Relaxed structures from a DFT study of PhSH adsorbed on TiN(111), with a full layer of O in the places of the next N, and H on one O in three

They can include metastable forms and reference structures, such as a clean host or a free molecule. Learned potentials proposed many of the starting structures, and made any amorphous part.

A slab (C6H10N36O24STi48), relaxed in r2SCAN+rVV10 with the first 48 atoms held:
125
Lattice="10.3475 0 0 -5.1737 8.9612 0 0 0 31" pbc="T T F"
O 1.725 0 5
O 6.898 0 5
O -0.862 1.494 5
O 4.311 1.494 5
O 1.725 2.987 5
O 6.898 2.987 5
O -0.862 4.481 5
O 4.311 4.481 5
O -3.449 5.974 5
O 1.725 5.974 5
O -0.862 7.468 5
O 4.311 7.468 5
Ti 3.449 0 5.95
Ti 8.623 0 5.95
Ti 0.862 1.494 5.95
Ti 6.036 1.494 5.95
Ti -1.725 2.987 5.95
Ti 3.449 2.987 5.95
Ti 0.862 4.481 5.95
Ti 6.036 4.481 5.95
Ti -1.725 5.974 5.95
Ti 3.449 5.974 5.95
Ti -4.311 7.468 5.95
Ti 0.862 7.468 5.95
N 0 0 7.17
N 5.174 0 7.17
N 2.587 1.494 7.17
N 7.761 1.494 7.17
N 0 2.987 7.17
N 5.174 2.987 7.17
N -2.587 4.481 7.17
N 2.587 4.481 7.17
N 0 5.974 7.17
N 5.174 5.974 7.17
N -2.587 7.468 7.17
N 2.587 7.468 7.17
Ti 1.725 0 8.389
Ti 6.898 0 8.389
Ti -0.862 1.494 8.389
Ti 4.311 1.494 8.389
Ti 1.725 2.987 8.389
Ti 6.898 2.987 8.389
Ti -0.862 4.481 8.389
Ti 4.311 4.481 8.389
Ti -3.449 5.974 8.389
Ti 1.725 5.974 8.389
Ti -0.862 7.468 8.389
Ti 4.311 7.468 8.389
N 0.861 1.497 9.615
N 6.034 1.498 9.616
N -1.72 2.987 9.616
N 3.453 2.988 9.615
N 0.86 4.477 9.614
N 6.035 4.477 9.614
N -1.725 5.977 9.616
N 3.447 5.979 9.616
N -4.307 7.467 9.615
N 0.866 7.468 9.616
N -1.726 8.957 9.613
N 3.446 8.957 9.614
Ti 5.174 0 10.839
Ti 2.588 1.492 10.835
Ti 7.76 1.492 10.838
Ti -2.586 4.478 10.839
Ti 2.587 4.481 10.838
Ti 0.001 5.971 10.841
Ti 5.171 5.972 10.839
Ti 5.174 8.959 10.835
Ti 0 2.989 10.857
Ti 5.174 2.99 10.856
Ti -2.586 7.469 10.858
Ti 2.587 7.469 10.858
N -0.86 1.502 12.067
N 4.317 1.5 12.066
N 1.713 2.988 12.065
N 6.888 2.986 12.071
N -0.857 4.468 12.073
N 4.318 4.471 12.068
N -3.445 5.982 12.067
N 1.728 5.98 12.072
N -0.875 7.467 12.069
N 4.297 7.467 12.07
N -3.443 8.949 12.067
N 1.73 8.949 12.07
Ti 0.899 1.426 13.241
Ti 6.077 1.423 13.248
Ti 3.372 2.987 13.239
Ti 3.487 0.069 13.258
Ti 8.664 0.071 13.255
Ti 8.546 2.989 13.263
Ti 0.897 4.546 13.263
Ti 6.076 4.554 13.253
Ti -1.686 5.907 13.254
Ti 3.487 5.901 13.251
Ti 0.779 7.468 13.251
Ti 5.955 7.468 13.253
O 10.344 -0.001 14.268
O 2.586 1.499 14.268
O 7.758 1.488 14.275
O 2.584 4.468 14.287
O 7.754 4.479 14.275
O -0.002 5.972 14.277
O 5.171 5.97 14.275
O -0.003 8.96 14.276
O -0.002 2.976 14.371
O 5.175 2.985 14.385
O -2.594 7.466 14.358
O 2.584 7.464 14.385
H 0.101 2.894 15.34
H 5.214 2.997 15.346
H -2.598 7.461 15.33
H 2.58 7.461 15.347
H 2.306 2.979 16.298
H 3.926 1.169 17.119
C 3.121 0.453 17.231
S 1.392 2.616 17.219
C 1.797 0.889 17.269
H -0.737 7.725 17.261
C -1.767 8.058 17.319
H 10.082 0.301 17.378
C -4.41 8.924 17.392
H -2.572 6.07 17.515
C -2.798 7.128 17.456
C -4.118 7.569 17.49
H 5.422 6.851 17.565

A slab (C6H10N36O24STi48), relaxed in r2SCAN+rVV10 with the first 48 atoms held:
125
Lattice="10.3475 0 0 -5.1737 8.9612 0 0 0 31" pbc="T T F"
O 1.725 0 5
O 6.898 0 5
O -0.862 1.494 5
O 4.311 1.494 5
O 1.725 2.987 5
O 6.898 2.987 5
O -0.862 4.481 5
O 4.311 4.481 5
O -3.449 5.974 5
O 1.725 5.974 5
O -0.862 7.468 5
O 4.311 7.468 5
Ti 3.449 0 5.95
Ti 8.623 0 5.95
Ti 0.862 1.494 5.95
Ti 6.036 1.494 5.95
Ti -1.725 2.987 5.95
Ti 3.449 2.987 5.95
Ti 0.862 4.481 5.95
Ti 6.036 4.481 5.95
Ti -1.725 5.974 5.95
Ti 3.449 5.974 5.95
Ti -4.311 7.468 5.95
Ti 0.862 7.468 5.95
N 0 0 7.17
N 5.174 0 7.17
N 2.587 1.494 7.17
N 7.761 1.494 7.17
N 0 2.987 7.17
N 5.174 2.987 7.17
N -2.587 4.481 7.17
N 2.587 4.481 7.17
N 0 5.974 7.17
N 5.174 5.974 7.17
N -2.587 7.468 7.17
N 2.587 7.468 7.17
Ti 1.725 0 8.389
Ti 6.898 0 8.389
Ti -0.862 1.494 8.389
Ti 4.311 1.494 8.389
Ti 1.725 2.987 8.389
Ti 6.898 2.987 8.389
Ti -0.862 4.481 8.389
Ti 4.311 4.481 8.389
Ti -3.449 5.974 8.389
Ti 1.725 5.974 8.389
Ti -0.862 7.468 8.389
Ti 4.311 7.468 8.389
N 0.861 1.496 9.617
N 6.035 1.497 9.616
N -1.72 2.987 9.616
N 3.454 2.986 9.616
N 0.861 4.476 9.613
N 6.034 4.477 9.613
N -1.728 5.978 9.615
N 3.448 5.979 9.616
N -4.309 7.469 9.616
N 0.867 7.468 9.615
N -1.727 8.957 9.613
N 3.447 8.958 9.615
Ti 5.174 0 10.838
Ti 2.587 1.492 10.839
Ti 7.761 1.494 10.843
Ti 2.589 4.478 10.835
Ti 7.76 4.477 10.836
Ti -0.003 5.972 10.832
Ti 5.173 5.973 10.839
Ti 5.172 8.959 10.844
Ti 0.001 2.988 10.857
Ti 5.177 2.99 10.858
Ti -2.587 7.47 10.857
Ti 2.588 7.471 10.857
N -0.858 1.5 12.074
N 4.316 1.499 12.07
N 1.712 2.986 12.068
N 6.887 2.986 12.071
N -0.856 4.468 12.065
N 4.318 4.469 12.068
N -3.447 5.982 12.065
N 1.731 5.982 12.063
N -0.875 7.471 12.064
N 4.299 7.468 12.074
N -3.442 8.951 12.073
N 1.733 8.95 12.071
Ti 6.075 1.422 13.25
Ti 3.369 2.988 13.247
Ti 0.905 4.553 13.249
Ti -1.684 5.916 13.234
Ti 0.782 7.469 13.245
Ti 3.486 0.067 13.268
Ti 8.663 0.071 13.27
Ti 0.904 1.424 13.255
Ti 8.544 2.987 13.25
Ti 6.077 4.549 13.251
Ti 3.495 5.907 13.251
Ti 5.961 7.468 13.259
O 2.588 1.495 14.275
O 7.757 1.493 14.278
O -2.588 4.482 14.291
O 2.585 4.476 14.267
O -0.002 5.969 14.255
O 5.178 5.967 14.28
O -0.001 8.956 14.275
O 5.172 8.958 14.275
O 0.003 2.993 14.377
O 5.172 2.984 14.385
O -2.585 7.465 14.367
O 2.576 7.454 14.377
H 5.162 2.969 15.347
H 0.028 3.07 15.337
H -2.578 7.345 15.341
H 2.486 7.376 15.337
H -2.698 5.173 16.222
S -2.501 6.098 17.196
H 1.7 3.558 17.298
H -0.773 3.773 17.293
C 1.241 4.54 17.314
C -0.142 4.656 17.288
C -0.736 5.92 17.267
C 0.058 7.06 17.329
H -0.399 8.041 17.295
H 3.119 5.584 17.399
C 2.04 5.678 17.373
C 1.443 6.933 17.404
H 2.053 7.828 17.484

A slab (C6H10N36O24STi48), relaxed in r2SCAN+rVV10 with the first 48 atoms held:
125
Lattice="10.3475 0 0 -5.1737 8.9612 0 0 0 31" pbc="T T F"
O 1.725 0 5
O 6.898 0 5
O -0.862 1.494 5
O 4.311 1.494 5
O 1.725 2.987 5
O 6.898 2.987 5
O -0.862 4.481 5
O 4.311 4.481 5
O -3.449 5.974 5
O 1.725 5.974 5
O -0.862 7.468 5
O 4.311 7.468 5
Ti 3.449 0 5.95
Ti 8.623 0 5.95
Ti 0.862 1.494 5.95
Ti 6.036 1.494 5.95
Ti -1.725 2.987 5.95
Ti 3.449 2.987 5.95
Ti 0.862 4.481 5.95
Ti 6.036 4.481 5.95
Ti -1.725 5.974 5.95
Ti 3.449 5.974 5.95
Ti -4.311 7.468 5.95
Ti 0.862 7.468 5.95
N 0 0 7.17
N 5.174 0 7.17
N 2.587 1.494 7.17
N 7.761 1.494 7.17
N 0 2.987 7.17
N 5.174 2.987 7.17
N -2.587 4.481 7.17
N 2.587 4.481 7.17
N 0 5.974 7.17
N 5.174 5.974 7.17
N -2.587 7.468 7.17
N 2.587 7.468 7.17
Ti 1.725 0 8.389
Ti 6.898 0 8.389
Ti -0.862 1.494 8.389
Ti 4.311 1.494 8.389
Ti 1.725 2.987 8.389
Ti 6.898 2.987 8.389
Ti -0.862 4.481 8.389
Ti 4.311 4.481 8.389
Ti -3.449 5.974 8.389
Ti 1.725 5.974 8.389
Ti -0.862 7.468 8.389
Ti 4.311 7.468 8.389
N 0.861 1.497 9.615
N 6.034 1.498 9.616
N -1.72 2.988 9.616
N 3.454 2.989 9.615
N 0.86 4.477 9.614
N 6.035 4.478 9.614
N -1.725 5.977 9.616
N 3.447 5.979 9.616
N -4.307 7.467 9.615
N 0.866 7.468 9.616
N -1.726 8.957 9.613
N 3.447 8.957 9.614
Ti 5.174 0 10.838
Ti 2.588 1.493 10.834
Ti 7.76 1.493 10.837
Ti -2.585 4.478 10.839
Ti 2.588 4.482 10.838
Ti 0.001 5.972 10.841
Ti 5.171 5.973 10.839
Ti 5.174 8.959 10.835
Ti 0 2.99 10.857
Ti 5.174 2.991 10.856
Ti -2.586 7.469 10.858
Ti 2.587 7.469 10.859
N -0.86 1.502 12.066
N 4.318 1.501 12.066
N 1.713 2.989 12.065
N 6.888 2.987 12.071
N -0.857 4.469 12.072
N 4.319 4.471 12.068
N -3.444 5.983 12.067
N 1.729 5.981 12.072
N -0.874 7.468 12.069
N 4.298 7.467 12.07
N -3.443 8.95 12.066
N 1.731 8.949 12.07
Ti 0.899 1.426 13.241
Ti 6.078 1.423 13.247
Ti 3.371 2.987 13.239
Ti 3.488 0.07 13.256
Ti 8.664 0.072 13.255
Ti 8.546 2.989 13.262
Ti 0.897 4.546 13.261
Ti 6.077 4.555 13.253
Ti -1.685 5.907 13.254
Ti 3.487 5.902 13.251
Ti 0.779 7.468 13.251
Ti 5.956 7.468 13.254
O 5.172 -0.001 14.274
O 10.345 0 14.269
O 2.585 1.499 14.265
O 7.757 1.488 14.275
O 2.585 4.468 14.289
O 7.755 4.479 14.275
O -0.001 5.973 14.277
O 5.171 5.971 14.276
O -0.003 2.975 14.368
O 5.176 2.986 14.383
O -2.592 7.468 14.359
O 2.585 7.464 14.386
H 0.101 2.901 15.338
H 5.215 3.001 15.344
H -2.593 7.471 15.331
H 2.585 7.459 15.347
H 2.273 3.154 16.327
H 3.994 1.452 17.108
C 3.244 0.677 17.215
S 1.366 2.71 17.221
H -0.496 8.051 17.212
C 1.893 1.017 17.263
C -1.545 8.308 17.287
C 0.929 0.018 17.387
H -0.121 0.281 17.381
C -2.505 7.306 17.43
H -2.202 6.267 17.484
C -3.854 7.649 17.477
H 5.74 6.874 17.553

A slab (C6H10N36O24STi48), relaxed in r2SCAN+rVV10 with the first 48 atoms held:
125
Lattice="10.3475 0 0 -5.1737 8.9612 0 0 0 31" pbc="T T F"
O 1.725 0 5
O 6.898 0 5
O -0.862 1.494 5
O 4.311 1.494 5
O 1.725 2.987 5
O 6.898 2.987 5
O -0.862 4.481 5
O 4.311 4.481 5
O -3.449 5.974 5
O 1.725 5.974 5
O -0.862 7.468 5
O 4.311 7.468 5
Ti 3.449 0 5.95
Ti 8.623 0 5.95
Ti 0.862 1.494 5.95
Ti 6.036 1.494 5.95
Ti -1.725 2.987 5.95
Ti 3.449 2.987 5.95
Ti 0.862 4.481 5.95
Ti 6.036 4.481 5.95
Ti -1.725 5.974 5.95
Ti 3.449 5.974 5.95
Ti -4.311 7.468 5.95
Ti 0.862 7.468 5.95
N 0 0 7.17
N 5.174 0 7.17
N 2.587 1.494 7.17
N 7.761 1.494 7.17
N 0 2.987 7.17
N 5.174 2.987 7.17
N -2.587 4.481 7.17
N 2.587 4.481 7.17
N 0 5.974 7.17
N 5.174 5.974 7.17
N -2.587 7.468 7.17
N 2.587 7.468 7.17
Ti 1.725 0 8.389
Ti 6.898 0 8.389
Ti -0.862 1.494 8.389
Ti 4.311 1.494 8.389
Ti 1.725 2.987 8.389
Ti 6.898 2.987 8.389
Ti -0.862 4.481 8.389
Ti 4.311 4.481 8.389
Ti -3.449 5.974 8.389
Ti 1.725 5.974 8.389
Ti -0.862 7.468 8.389
Ti 4.311 7.468 8.389
N 0.86 1.497 9.616
N 6.035 1.498 9.615
N -1.72 2.989 9.616
N 3.453 2.988 9.616
N 0.86 4.477 9.613
N 6.034 4.479 9.614
N -1.727 5.979 9.616
N 3.448 5.978 9.617
N -4.308 7.468 9.617
N 0.867 7.468 9.616
N -1.727 8.958 9.613
N 3.447 8.958 9.615
Ti 0.001 0.001 10.842
Ti 5.173 0 10.834
Ti 2.583 1.493 10.836
Ti 7.76 1.494 10.838
Ti 2.585 4.479 10.838
Ti 7.759 4.481 10.839
Ti 0 5.973 10.836
Ti 5.172 5.975 10.844
Ti 0.001 2.989 10.857
Ti 5.175 2.99 10.857
Ti -2.586 7.472 10.857
Ti 2.591 7.469 10.857
N -0.858 1.502 12.069
N 4.318 1.501 12.062
N 1.71 2.987 12.068
N 6.885 2.989 12.07
N -0.855 4.47 12.068
N 4.319 4.476 12.069
N -3.446 5.982 12.072
N 1.731 5.982 12.069
N -0.875 7.467 12.064
N 4.299 7.468 12.076
N -3.444 8.95 12.071
N 1.731 8.954 12.068
Ti 3.489 0.07 13.247
Ti 0.905 1.426 13.249
Ti 3.381 2.993 13.232
Ti 8.543 2.987 13.248
Ti -1.684 5.905 13.247
Ti 0.781 7.47 13.243
Ti 8.666 0.07 13.261
Ti 6.077 1.431 13.256
Ti 6.078 4.546 13.27
Ti 0.906 4.552 13.258
Ti 3.488 5.902 13.262
Ti 5.955 7.468 13.258
O 0 0.001 14.278
O 2.589 1.492 14.289
O 7.76 1.491 14.274
O -2.583 4.48 14.274
O 2.584 4.471 14.279
O 0 5.97 14.269
O 5.172 5.971 14.276
O -0.002 8.96 14.257
O -0.002 2.985 14.386
O 5.173 2.986 14.365
O -2.578 7.467 14.379
O 2.575 7.469 14.377
H -0.024 2.982 15.348
H 5.044 2.96 15.339
H -2.506 7.483 15.34
H 2.472 7.51 15.337
H 3.068 2.047 16.22
S 3.951 2.394 17.19
C 4.762 0.815 17.262
C 6.151 0.773 17.307
H 6.724 1.691 17.26
H -1.058 6.446 17.31
C -0.488 7.368 17.316
H -2.231 8.635 17.3
C -1.146 8.589 17.291
H 1.412 6.365 17.398
C 0.903 7.322 17.365
C 1.629 8.506 17.378
H 2.713 8.486 17.433

A slab (C6H10N36O24STi48), relaxed in rev-vdW-DF2 with the first 48 atoms held:
125
Lattice="10.362 0 0 -5.181 8.9737 0 0 0 31.0434" pbc="T T F"
O 1.727 0 5.007
O 6.908 0 5.007
O -0.863 1.496 5.007
O 4.317 1.496 5.007
O 1.727 2.991 5.007
O 6.908 2.991 5.007
O -0.863 4.487 5.007
O 4.317 4.487 5.007
O -3.454 5.982 5.007
O 1.727 5.982 5.007
O -0.863 7.479 5.007
O 4.317 7.479 5.007
Ti 3.454 0 5.958
Ti 8.635 0 5.958
Ti 0.863 1.496 5.958
Ti 6.045 1.496 5.958
Ti -1.727 2.991 5.958
Ti 3.454 2.991 5.958
Ti 0.863 4.487 5.958
Ti 6.045 4.487 5.958
Ti -1.727 5.982 5.958
Ti 3.454 5.982 5.958
Ti -4.317 7.479 5.958
Ti 0.863 7.479 5.958
N 0 0 7.18
N 5.181 0 7.18
N 2.591 1.496 7.18
N 7.772 1.496 7.18
N 0 2.991 7.18
N 5.181 2.991 7.18
N -2.591 4.487 7.18
N 2.591 4.487 7.18
N 0 5.982 7.18
N 5.181 5.982 7.18
N -2.591 7.479 7.18
N 2.591 7.479 7.18
Ti 1.727 0 8.401
Ti 6.908 0 8.401
Ti -0.863 1.496 8.401
Ti 4.317 1.496 8.401
Ti 1.727 2.991 8.401
Ti 6.908 2.991 8.401
Ti -0.863 4.487 8.401
Ti 4.317 4.487 8.401
Ti -3.454 5.982 8.401
Ti 1.727 5.982 8.401
Ti -0.863 7.479 8.401
Ti 4.317 7.479 8.401
N 0.862 1.5 9.628
N 6.043 1.5 9.629
N -1.723 2.993 9.629
N 3.458 2.993 9.629
N 0.862 4.484 9.627
N 6.044 4.484 9.628
N -1.728 5.986 9.63
N 3.453 5.988 9.629
N -4.313 7.478 9.629
N 0.868 7.479 9.629
N -1.729 8.97 9.627
N 3.451 8.97 9.627
Ti 2.591 1.496 10.849
Ti 5.181 0 10.852
Ti 7.771 1.496 10.852
Ti 0.001 2.994 10.871
Ti 5.182 2.995 10.872
Ti -2.589 4.487 10.856
Ti 2.592 4.489 10.852
Ti 0.001 5.982 10.855
Ti 5.179 5.982 10.855
Ti -2.589 7.479 10.872
Ti 2.591 7.48 10.873
Ti -5.181 8.973 10.851
N -0.861 1.505 12.082
N 4.324 1.504 12.079
N 1.716 2.992 12.078
N 6.898 2.992 12.086
N -0.86 4.477 12.086
N 4.325 4.477 12.085
N -3.448 5.992 12.084
N 1.732 5.991 12.085
N -0.876 7.478 12.084
N 4.305 7.478 12.085
N -3.449 8.963 12.081
N 1.733 8.962 12.084
Ti 3.492 0.07 13.27
Ti 8.676 0.071 13.272
Ti 0.899 1.431 13.262
Ti 6.085 1.426 13.264
Ti 3.376 2.99 13.258
Ti 8.56 2.992 13.28
Ti 0.896 4.551 13.269
Ti 6.085 4.561 13.273
Ti -1.687 5.917 13.277
Ti 3.492 5.911 13.269
Ti 0.781 7.478 13.269
Ti 5.967 7.479 13.271
O 10.359 0 14.296
O 2.587 1.498 14.29
O 7.768 1.49 14.301
O 2.588 4.475 14.318
O 7.768 4.486 14.302
O 0.002 5.98 14.304
O 5.179 5.981 14.304
O -0.002 8.973 14.298
O -0.003 2.984 14.39
O 5.181 2.987 14.408
O -2.592 7.484 14.393
O 2.588 7.476 14.411
H 0.103 2.984 15.377
H 5.207 2.979 15.379
H -2.595 7.542 15.374
H 2.583 7.474 15.384
H 2.159 3.632 16.364
H -0.084 0.608 17.295
C 1.896 1.47 17.336
S 1.264 3.137 17.268
C 0.986 0.41 17.373
C 3.271 1.212 17.383
H 3.98 2.043 17.37
H -0.374 8.682 17.448
C -1.448 8.875 17.445
H 5.918 7.246 17.479
C -2.356 7.81 17.497
C -3.729 8.071 17.465
H -1.991 6.783 17.568

A slab (C6H10N36O24STi48), relaxed in vdW-DF2 with the first 48 atoms held:
125
Lattice="10.6041 0 0 -5.3021 9.1834 0 0 0 31.7688" pbc="T T F"
O 1.768 0 5.124
O 7.069 0 5.124
O -0.883 1.531 5.124
O 4.418 1.531 5.124
O 1.768 3.061 5.124
O 7.069 3.061 5.124
O -0.883 4.592 5.124
O 4.418 4.592 5.124
O -3.535 6.122 5.124
O 1.768 6.122 5.124
O -0.883 7.653 5.124
O 4.418 7.653 5.124
Ti 3.534 0 6.098
Ti 8.837 0 6.098
Ti 0.883 1.531 6.098
Ti 6.186 1.531 6.098
Ti -1.768 3.061 6.098
Ti 3.534 3.061 6.098
Ti 0.883 4.592 6.098
Ti 6.186 4.592 6.098
Ti -1.768 6.122 6.098
Ti 3.534 6.122 6.098
Ti -4.418 7.653 6.098
Ti 0.883 7.653 6.098
N 0 0 7.348
N 5.302 0 7.348
N 2.651 1.531 7.348
N 7.953 1.531 7.348
N 0 3.061 7.348
N 5.302 3.061 7.348
N -2.651 4.592 7.348
N 2.651 4.592 7.348
N 0 6.122 7.348
N 5.302 6.122 7.348
N -2.651 7.653 7.348
N 2.651 7.653 7.348
Ti 1.768 0 8.597
Ti 7.069 0 8.597
Ti -0.883 1.531 8.597
Ti 4.418 1.531 8.597
Ti 1.768 3.061 8.597
Ti 7.069 3.061 8.597
Ti -0.883 4.592 8.597
Ti 4.418 4.592 8.597
Ti -3.535 6.122 8.597
Ti 1.768 6.122 8.597
Ti -0.883 7.653 8.597
Ti 4.418 7.653 8.597
N -1.77 9.179 9.85
N 0.881 1.535 9.851
N 6.184 1.536 9.852
N -1.763 3.062 9.852
N 3.54 3.063 9.851
N 0.882 4.588 9.851
N 6.184 4.588 9.852
N -1.768 6.126 9.853
N 3.533 6.128 9.853
N -4.413 7.653 9.852
N 0.889 7.653 9.852
N 3.532 9.179 9.851
Ti 5.303 -0.001 11.096
Ti 2.651 1.531 11.093
Ti 7.953 1.531 11.097
Ti 0.001 3.064 11.132
Ti 5.303 3.065 11.131
Ti -2.65 4.59 11.101
Ti 2.652 4.593 11.097
Ti 0.001 6.122 11.1
Ti 5.3 6.122 11.1
Ti -2.649 7.654 11.132
Ti 2.653 7.655 11.133
Ti -5.302 9.181 11.095
N -0.881 1.538 12.363
N 4.424 1.538 12.36
N 1.758 3.062 12.36
N 7.061 3.062 12.368
N -0.88 4.583 12.368
N 4.424 4.583 12.367
N -3.53 6.13 12.367
N 1.772 6.129 12.367
N -0.893 7.652 12.365
N 4.408 7.652 12.368
N -3.53 9.174 12.362
N 1.773 9.173 12.366
Ti 3.581 0.082 13.58
Ti 8.886 0.082 13.585
Ti 0.927 1.453 13.574
Ti 6.234 1.45 13.576
Ti 3.442 3.062 13.57
Ti 8.748 3.062 13.592
Ti 0.924 4.667 13.582
Ti 6.234 4.676 13.587
Ti -1.719 6.045 13.588
Ti 3.579 6.039 13.581
Ti 0.789 7.653 13.581
Ti 6.094 7.654 13.583
O 10.603 0 14.608
O 2.649 1.531 14.596
O 7.95 1.525 14.611
O 2.649 4.582 14.624
O 7.95 4.59 14.612
O 0.002 6.12 14.614
O 5.3 6.12 14.613
O -0.001 9.182 14.606
O -0.003 3.053 14.705
O 5.301 3.057 14.721
O -2.651 7.658 14.707
O 2.65 7.65 14.725
H 0.073 3.042 15.685
H 5.31 3.043 15.691
H 2.649 7.65 15.695
H -2.645 7.711 15.68
H 2.164 3.8 16.879
H 4.115 2.339 17.731
S 1.292 3.196 17.723
H 5.159 0.097 17.781
C 4.081 0.187 17.814
C 1.29 0.433 17.835
H 0.211 0.522 17.799
C 3.492 1.452 17.767
C 2.093 1.578 17.765
C -2.022 8.221 17.901
C -3.417 8.35 17.918
H -1.562 7.242 17.957
H -4.045 7.469 17.975
